Relaxed surfaces of Au2HfIn (Fm-3m)

Miller indices refer to the conventional cell with roughly a = 6.7 Å. A slab's termination, or an adsorbate's site, needn't be the most stable one. Unless it was free, the lattice is the bulk crystal's, which may come from another functional.

A (111) slab (16 Au, 8 Hf and 8 In atoms), relaxed in PBEsol:
32
Lattice="4.7329 0 0 0 8.1977 0 0 0 30.4577" pbc="T T F"
In 0 2.685 7.781
Au 2.366 1.342 8.429
Au 0 5.35 8.667
Au 2.366 6.78 8.951
Hf 2.366 4.009 9.364
Hf 0 8.184 9.375
Au 0 2.728 10.673
In 2.366 1.192 11.271
In 0 5.521 11.402
Au 2.366 4.097 12.216
Au 0 8.153 12.23
Hf 2.366 6.781 13.257
Hf 0 2.752 13.429
Au 2.366 1.36 14.124
Au 0 5.457 14.349
In 0 0.028 15.195
In 2.366 4.071 15.263
Au 2.366 6.84 16.109
Au 0 2.739 16.334
Hf 2.366 1.347 17.029
Hf 0 5.515 17.201
Au 0 0.002 18.242
Au 2.366 4.143 18.228
In 2.366 6.776 19.056
In 0 2.907 19.187
Au 2.366 1.371 19.784
Hf 0 0.09 21.093
Hf 2.366 4.112 21.082
Au 0 5.517 21.506
Au 2.366 6.946 21.791
Au 0 2.757 22.029
In 2.366 1.414 22.677

A (111) slab (8 Au, 4 Hf and 4 In atoms), relaxed in PBEsol with the first 6 atoms held:
16
Lattice="4.7329 0 0 -2.3665 4.0988 0 0 0 29.4916" pbc="T T F"
Hf 0 2.733 12.331
Au 2.366 1.366 13.297
In 0 0 14.263
Au 0 2.733 15.229
Hf 2.366 1.366 16.195
Au 0 0 17.161
Au 2.366 1.366 7.747
Au 0 2.733 7.826
Hf 0 0 8.516
In 2.366 1.366 10.481
Au 0 0 11.228
In 0 2.733 18.219
Au 2.366 1.366 18.976
Hf 0 0 20.193
Au 0 2.733 21.206
In 2.366 1.366 21.829

A (110) slab (14 Au, 7 Hf and 7 In atoms), relaxed in PBEsol:
28
Lattice="4.7329 0 0 0 6.6934 0 0 0 29.1988" pbc="T T F"
In 0 3.347 7.238
Au 2.366 1.547 7.471
Au 2.366 5.146 7.471
Hf 0 0 7.687
Hf 2.366 3.347 9.778
In 2.366 0 9.928
Au 0 1.751 9.857
Au 0 4.942 9.857
Hf 0 0 12.227
Au 2.366 1.709 12.215
In 0 3.347 12.248
Au 2.366 4.984 12.215
In 2.366 0 14.599
Au 0 1.662 14.599
Hf 2.366 3.347 14.599
Au 0 5.031 14.599
Hf 0 0 16.972
Au 2.366 1.709 16.984
In 0 3.347 16.951
Au 2.366 4.984 16.984
In 2.366 0 19.271
Au 0 1.751 19.342
Au 0 4.942 19.342
Hf 2.366 3.347 19.421
Hf 0 0 21.511
Au 2.366 1.547 21.728
Au 2.366 5.146 21.728
In 0 3.347 21.961

A (331) slab (28 Au, 14 Hf and 14 In atoms), relaxed in PBEsol:
56
Lattice="9.4658 0 0 2.3665 10.3152 0 0 0 25.7489" pbc="T T F"
In 4.736 2.94 7.685
Au 2.404 1.411 8.201
Au 7.067 1.414 8.208
Au 4.73 8.743 8.518
Au 9.47 8.736 8.496
Hf 7.102 10.238 8.654
Hf 2.366 10.251 8.686
Au 9.471 2.691 8.921
In 2.362 7.056 8.854
In 7.107 7.062 8.854
Au 4.743 5.472 8.977
Au 9.46 5.483 9.238
Hf 2.434 3.902 9.638
Hf 7.035 3.892 9.639
Au 4.727 2.143 10.473
In 2.348 0.534 10.835
In 7.11 0.5 10.827
Hf 4.716 7.562 11.152
Hf 9.482 7.6 11.192
Au 2.383 9.141 11.195
Au 7.081 9.116 11.176
Au 2.329 5.987 11.749
In 9.43 4.318 11.793
In 4.761 4.531 11.915
Au 7.126 6.136 11.868
Au 2.342 2.918 12.343
Au 7.105 2.871 12.319
Hf 9.467 1.181 12.704
Hf 4.732 0.99 13.045
Au 4.757 9.569 13.406
Au 9.46 9.616 13.43
In 2.338 7.956 13.834
Au 9.439 6.351 13.881
Au 4.77 6.5 14
In 7.136 8.169 13.956
Au 4.716 3.345 14.554
Au 9.484 3.37 14.573
Hf 2.383 4.924 14.597
Hf 7.083 4.887 14.557
In 2.384 1.637 14.914
In 7.088 1.671 14.922
Au 0.006 0.028 15.276
Hf 4.666 8.585 16.111
Hf 9.531 8.595 16.11
Au 7.105 7.004 16.511
Au 2.356 7.014 16.772
Au 7.094 9.796 16.828
In 4.738 5.431 16.895
In 9.458 5.425 16.895
Hf 4.734 2.236 17.063
Hf 9.464 2.248 17.095
Au 2.369 3.744 17.231
Au 7.095 3.751 17.253
Au 2.329 0.761 17.548
Au 7.132 0.757 17.541
In 2.363 9.547 18.064

A (211) slab (16 Au, 8 Hf and 8 In atoms), relaxed in PBEsol with the first 16 atoms held:
32
Lattice="4.7329 0 0 0 11.5932 0 0 0 24.5639" pbc="T T F"
Au 0 0.966 10.233
Hf 0 3.864 10.233
Au 0 6.763 10.233
In 0 9.661 10.233
Hf 2.366 0 11.599
Au 2.366 2.898 11.599
In 2.366 5.797 11.599
Au 2.366 8.695 11.599
In 0 1.932 12.965
Au 0 4.831 12.965
Hf 0 7.729 12.965
Au 0 10.627 12.965
Au 2.366 0.966 14.331
Hf 2.366 3.864 14.331
Au 2.366 6.763 14.331
In 2.366 9.661 14.331
In 0 5.757 7.508
Au 0 2.835 7.671
Au 0 8.577 7.691
Hf 0 11.477 7.781
Au 2.366 10.189 8.074
In 2.366 1.643 8.555
Au 2.366 4.587 8.56
Hf 2.366 7.476 8.828
Hf 0 0.253 15.736
Au 0 3.142 16.004
In 0 6.085 16.009
Au 0 9.133 16.49
Hf 2.366 7.845 16.783
Au 2.366 4.894 16.893
Au 2.366 10.745 16.873
In 2.366 1.972 17.056
